WNi2Pd2 (Cm)

WNi2Pd2 was built from CrPd4 (I4/m; itself a constructed crystal) by replacing Cr by W, then replacing 50% of the Pd by Ni in an ordered pattern.

Method
Our DFT code relaxed the cell in r2SCAN, with our DFT code's soft PAW datasets, plane waves to 500 eV, Gaussian smearing of 0.1 eV. A copy was also relaxed with the hybrid HSE06 (our DFT code) and PBEsol (our DFT code).

Computing times, on virtual CPUs of a shared AMD EPYC server
Method | k-points | One run
r2SCAN (our DFT code) | 11×11×11 | 3.3 min on 1 CPU
r2SCAN (VASP) | 11×11×11 | not given
PBEsol (our DFT code) | 11×11×11 | 1.9 min on 1 CPU
rMS-RPBEl (VASP) | 11×11×11 | not given
r2SCAN+rVV10 (our DFT code) | 11×11×11 | 1.7 min on 1 CPU
HSE06 (our DFT code) | 9×9×9 | 72 s on 6 CPUs
One run is the wall time to compute the 5-atom cell from scratch, at fixed geometry with those k-points, plus any analysis of its bands, orbitals and charges, which differs between methods.

The properties listed below are for a state with no moment on Ni. HSE06 tends to make a metal's bands too wide and its moments too large, so a GGA is often nearer to measurement. The density of states is a broadened average over interpolated bands, and can be 20% or more from the value at the Fermi level itself.

Structure
The crystal is monoclinic (Cm). Its primitive cell in POSCAR format:
WNi2Pd2
1.0
-2.9631 3.0222 1.8302
2.9631 -3.0222 1.8302
2.978 3.0372 -1.8302
W Ni Pd
1 2 2
Direct
0.9935 0.0105 0.0039
0.204 0.4006 0.6045
0.4029 0.7887 0.1916
0.7945 0.6041 0.3986
0.6052 0.1962 0.8014

Properties
Property | r2SCAN | HSE06 | PBEsol
Formation energy (eV/atom) | −0.009 | 0.009 | −0.082
Volume per atom (Å³) | 13.18 | 13.11 | 13.00
Bulk modulus (GPa) | n/a | 234 | 249
Density of states within 0.4 eV of E_F (states/eV per atom) | 0.83 | 0.51 | 0.89
Shear modulus (GPa) | n/a | 85 | 93
Debye temperature from elasticity (K) | n/a | 362 | 378

It has no band gap in r2SCAN. It has none in HSE06 either. The machine-learned potential SevenNet-0 has no result, as it relaxes the crystal to another structure. The force field EAM has no result, as it relaxes the crystal to another structure.

Stability
At 0 K, r2SCAN finds no imaginary vibration at the zone centre. Its r2SCAN energy of mixing from WPd4 and WNi4 in the I4/m structure is +61 meV/atom.